Relaxed point defects in Ti3Mg13O14 (Pm-3m)

Each is one defect in a periodic cell, named by the atoms that it adds and removes. Nearby atoms may have rearranged, and its site needn't be the most stable one. Unless it was free, the lattice is the bulk crystal's, which may come from another functional.

One Ti vacancy (Mg52O56Ti11, net moment 2 μB), relaxed in r2SCAN:
119
Lattice="-8.4434 -8.4434 0 0 8.4434 8.4434 -8.4434 0 -8.4434" pbc="T T T"
Ti -8.412 -0.048 -6.495
O -16.861 -6.352 -6.352
Mg -14.758 -6.368 -6.368
O -12.682 -6.33 -6.33
O -14.774 -4.214 -6.323
Mg -12.679 -4.229 -6.337
O -10.57 -4.224 -6.321
O -12.658 -2.113 -6.329
Mg -10.583 -2.138 -6.304
O -8.459 -2.136 -6.307
O -10.527 0 -6.322
O -6.38 -0.01 -6.214
O -14.774 -6.323 -4.214
Mg -12.679 -6.337 -4.229
O -10.57 -6.321 -4.224
Mg -14.776 -4.221 -4.221
O -12.671 -4.221 -4.221
Mg -10.567 -4.221 -4.221
O -8.451 -4.221 -4.221
O -14.774 -2.12 -4.229
Mg -12.679 -2.105 -4.213
O -10.57 -2.122 -4.219
Mg -8.441 -2.107 -4.207
Mg -10.546 -0.001 -4.207
Mg -6.334 -0.003 -4.201
O -4.21 -0.001 -4.208
Mg -8.432 2.097 -4.22
O -12.658 -6.329 -2.113
Mg -10.583 -6.304 -2.138
O -8.459 -6.307 -2.136
O -14.774 -4.229 -2.12
Mg -12.679 -4.213 -2.105
O -10.57 -4.219 -2.122
Mg -8.441 -4.207 -2.107
O -16.861 -2.09 -2.09
Mg -14.758 -2.074 -2.074
O -12.682 -2.113 -2.113
Mg -10.586 -2.118 -2.118
O -8.447 -2.129 -2.129
Mg -6.312 -2.127 -2.127
Mg -12.714 0.003 -2.052
O -10.57 0.001 -2.135
O -6.308 -0.001 -2.125
Mg -4.211 0 -2.094
Mg -10.575 2.121 -2.12
O -8.445 2.13 -2.129
Mg -6.317 2.128 -2.127
Mg -8.432 4.221 -2.096
Ti -8.448 0 -1.913
Ti -8.412 -6.495 -0.048
O -10.527 -6.322 0
O -6.38 -6.214 -0.01
Mg -10.546 -4.207 -0.001
Mg -6.334 -4.201 -0.003
O -4.21 -4.208 -0.001
Mg -12.714 -2.052 0.003
O -10.57 -2.135 0.001
O -6.308 -2.125 -0.001
Mg -4.211 -2.094 0
Ti -8.448 -1.913 0
Ti -10.38 0 0
Ti -6.53 0.001 0.001
Ti -1.843 0.001 0.001
Ti -8.448 1.914 0.001
Mg -12.714 2.053 -0.002
O -10.569 2.136 0
O -6.308 2.126 0.002
Mg -4.211 2.095 0.001
Mg -10.546 4.208 0.002
Mg -6.334 4.202 0.004
O -4.21 4.209 0.002
O -6.381 6.215 0.011
O -10.527 6.323 0.001
Ti -8.411 6.496 0.049
Ti -8.448 0.001 1.914
Mg -8.432 -4.22 2.097
Mg -10.575 -2.12 2.121
O -8.445 -2.129 2.13
Mg -6.317 -2.127 2.128
Mg -12.714 -0.002 2.053
O -10.569 0 2.136
O -6.308 0.002 2.126
Mg -4.211 0.001 2.095
Mg -10.586 2.119 2.119
O -8.447 2.13 2.13
Mg -6.312 2.128 2.128
O -4.206 2.113 2.113
Mg -2.113 2.129 2.129
Mg -8.441 4.208 2.108
O -6.325 4.213 2.127
Mg -4.223 4.224 2.108
O -2.11 4.217 2.12
O -4.226 6.324 2.12
Mg -6.3 6.356 2.088
Mg -8.432 -2.096 4.221
Mg -10.546 0.002 4.208
Mg -6.334 0.004 4.202
O -4.21 0.002 4.209
Mg -8.441 2.108 4.208
O -6.325 2.127 4.213
Mg -4.223 2.108 4.224
O -2.11 2.12 4.217
Mg -6.327 4.222 4.222
O -4.213 4.222 4.222
Mg -2.108 4.222 4.222
O -0.002 4.222 4.222
O -6.325 6.317 4.232
Mg -4.223 6.336 4.22
O -2.11 6.325 4.227
O -6.381 0.011 6.215
O -10.527 0.001 6.323
O -4.226 2.12 6.324
O -6.325 4.232 6.317
Mg -4.223 4.22 6.336
O -2.11 4.227 6.325
O -4.206 6.331 6.331
Mg -2.113 6.315 6.315
Mg -6.3 2.088 6.356
Ti -8.411 0.049 6.496
